Relaxed structures from a DFT study of Se on Si's site next to interstitial N in Si (Fd-3m)

They can include metastable forms, forms that only their symmetry keeps from distorting, and reference structures, such as a clean host or a free molecule. Many lattices were held, and may come from another functional. Learned potentials proposed many of the starting structures, and made any amorphous part.

A supercell with the defect (1 N, 1 Se and 215 Si atoms, charge +1), relaxed in r2SCAN:
217
Lattice="16.3327 0 0 0 0 16.3327 0 -16.3327 0" pbc="T T T"
Si 6.145 -15.652 0.691
Si 11.558 -15.652 0.699
Si 0.683 -15.65 0.686
Si 3.4 -12.925 0.681
Si 8.844 -12.93 0.69
Si 14.288 -12.921 0.698
Si 0.684 -10.199 0.681
Si 6.122 -10.208 0.681
Si 11.568 -10.206 0.69
Si 3.406 -7.492 0.667
Si 8.845 -7.484 0.681
Si 14.29 -7.507 0.689
Si 0.686 -4.776 0.679
Si 6.13 -4.768 0.668
Si 11.561 -4.763 0.682
Si 3.414 -2.047 0.679
Si 8.836 -2.046 0.681
Si 14.288 -2.045 0.686
Si 4.778 -14.285 2.029
Si 15.654 -14.29 2.044
Si 2.041 -11.563 2.039
Si 7.484 -11.567 2.045
Si 15.648 -8.871 2.043
Si 4.763 -8.847 2.039
Si 10.206 -8.845 2.045
Si 2.049 -6.141 2.03
Si 7.486 -6.124 2.039
Si 12.924 -6.139 2.028
Si 4.781 -3.409 2.03
Si 10.201 -3.401 2.039
Si 15.657 -3.414 2.032
Si 2.053 -0.685 2.032
Si 7.511 -0.676 2.045
Si 12.929 -0.682 2.045
Si 10.205 -14.288 2.056
Si 12.927 -11.566 2.057
Si 3.427 -15.655 3.376
Si 8.861 -15.655 3.424
Si 14.298 -15.66 3.401
Si 0.683 -12.926 3.399
Si 6.13 -12.931 3.407
Si 11.571 -12.933 3.413
Si 3.406 -10.211 3.402
Si 8.847 -10.209 3.405
Si 14.294 -10.221 3.422
Si 0.689 -7.522 3.376
Si 6.127 -7.489 3.399
Si 11.568 -7.491 3.408
Si 3.421 -4.782 3.378
Si 8.849 -4.768 3.403
Si 14.293 -4.789 3.375
Si 0.693 -2.054 3.384
Si 6.16 -2.05 3.377
Si 11.563 -2.044 3.399
Si 2.071 -14.286 4.723
Si 15.652 -6.177 4.709
Si 2.064 -3.423 4.726
Si 12.924 -3.432 4.722
Si 4.816 -0.68 4.71
Si 15.668 -0.695 4.744
Si 7.493 -14.291 4.773
Si 12.939 -14.3 4.762
Si 4.767 -11.57 4.764
Si 10.21 -11.57 4.767
Si 15.653 -11.585 4.783
Si 2.045 -8.857 4.764
Si 12.931 -8.853 4.773
Si 7.487 -8.848 4.763
Si 4.771 -6.131 4.76
Si 10.209 -6.127 4.765
Si 7.496 -3.406 4.764
Si 10.226 -0.68 4.786
Si 0.712 -4.852 6.03
Si 3.49 -2.072 6.031
Si 0.737 -15.664 6.066
Si 6.127 -15.654 6.123
Si 11.61 -15.661 6.146
Si 14.3 -12.97 6.143
Si 3.405 -12.935 6.12
Si 8.856 -12.927 6.135
Si 0.683 -10.215 6.13
Si 6.128 -10.211 6.123
Si 11.565 -10.218 6.135
Si 3.414 -7.499 6.122
Si 8.849 -7.49 6.123
Si 14.292 -7.487 6.123
Si 6.137 -4.775 6.122
Si 11.573 -4.766 6.121
Si 14.303 -2.099 6.064
Si 8.854 -2.044 6.131
Si 15.677 -3.523 7.349
Si 2.163 -0.705 7.349
Si 4.759 -14.296 7.486
Si 10.216 -14.308 7.496
Si 15.718 -14.318 7.457
Si 2.046 -11.575 7.488
Si 7.484 -11.57 7.489
Si 12.95 -11.577 7.495
Si 4.768 -8.853 7.485
Si 10.209 -8.844 7.489
Si 15.657 -8.845 7.481
Si 2.05 -6.139 7.471
Si 7.492 -6.129 7.486
Si 12.935 -6.119 7.486
Si 4.778 -3.41 7.471
Si 10.215 -3.406 7.489
Si 7.485 -0.684 7.482
Si 12.962 -0.749 7.457
Si 0.75 -2.111 8.539
Si 14.72 -16.08 8.637
Si 3.398 -15.679 8.831
Si 8.833 -15.648 8.85
Si 0.691 -12.951 8.847
Si 6.117 -12.93 8.844
Si 11.45 -12.81 8.84
Si 3.403 -10.211 8.847
Si 8.809 -10.171 8.842
Si 14.287 -10.194 8.848
Si 0.682 -7.485 8.843
Si 6.102 -7.464 8.843
Si 11.568 -7.479 8.844
Si 8.849 -4.765 8.847
Si 14.317 -4.758 8.832
Si 3.368 -4.73 8.832
Si 11.591 -2.052 8.848
Si 6.123 -2.043 8.843
N 15.929 -0.959 9.068
Si 2.036 -14.316 10.208
Si 7.472 -14.287 10.209
Se 12.849 -14.211 10.21
Si 4.759 -11.571 10.21
Si 15.647 -11.576 10.18
Si 10.139 -11.5 10.249
Si 2.036 -8.851 10.202
Si 7.457 -8.818 10.211
Si 12.926 -8.834 10.209
Si 4.736 -6.096 10.193
Si 10.209 -6.121 10.21
Si 15.654 -6.123 10.203
Si 7.49 -3.397 10.202
Si 12.954 -3.398 10.21
Si 1.978 -3.34 10.164
Si 4.762 -0.682 10.204
Si 10.216 -0.675 10.181
Si 15.426 -0.458 10.651
Si 6.118 -15.653 11.569
Si 11.491 -15.661 11.641
Si 3.398 -12.944 11.564
Si 8.809 -12.915 11.579
Si 14.297 -12.851 11.638
Si 0.672 -10.216 11.571
Si 6.11 -10.198 11.569
Si 11.552 -10.17 11.579
Si 3.389 -7.475 11.562
Si 8.835 -7.472 11.569
Si 14.291 -7.48 11.568
Si 6.113 -4.751 11.562
Si 11.58 -4.761 11.566
Si 0.665 -4.737 11.552
Si 3.373 -2.026 11.551
Si 8.854 -2.034 11.571
Si 0.729 -15.575 11.717
Si 14.212 -2.092 11.719
Si 4.762 -14.292 12.934
Si 2.039 -11.573 12.925
Si 7.464 -11.551 12.943
Si 4.752 -8.834 12.924
Si 10.189 -8.824 12.943
Si 15.649 -8.844 12.926
Si 2.03 -6.104 12.913
Si 7.472 -6.113 12.924
Si 12.931 -6.124 12.934
Si 4.742 -3.391 12.912
Si 10.211 -3.401 12.926
Si 7.483 -0.678 12.926
Si 10.17 -14.251 12.961
Si 15.632 -14.253 13.001
Si 12.888 -11.532 12.96
Si 15.654 -3.431 12.984
Si 2.069 -0.682 12.984
Si 12.891 -0.665 13.005
Si 8.829 -15.654 14.303
Si 3.425 -15.648 14.324
Si 14.277 -15.64 14.337
Si 0.671 -12.884 14.326
Si 6.114 -12.925 14.297
Si 11.557 -12.92 14.32
Si 3.398 -10.205 14.283
Si 8.839 -10.201 14.299
Si 14.291 -10.192 14.302
Si 0.678 -7.477 14.279
Si 6.121 -7.483 14.286
Si 11.562 -7.476 14.297
Si 3.399 -4.761 14.283
Si 8.841 -4.76 14.284
Si 14.286 -4.787 14.323
Si 0.683 -2.046 14.316
Si 6.114 -2.04 14.279
Si 11.52 -2.035 14.328
Si 2.037 -8.842 15.639
Si 4.762 -6.123 15.643
Si 7.48 -3.398 15.639
Si 2.037 -14.286 15.656
Si 7.481 -14.281 15.656
Si 12.917 -14.278 15.683
Si 4.756 -11.562 15.651
Si 10.195 -11.556 15.669
Si 15.641 -11.545 15.677
Si 7.479 -8.84 15.654
Si 12.919 -8.843 15.655
Si 10.2 -6.117 15.651
Si 15.65 -6.146 15.668
Si 2.048 -3.409 15.659
Si 12.925 -3.399 15.656
Si 4.785 -0.679 15.669
Si 10.183 -0.671 15.678
Si 15.654 -0.682 15.669
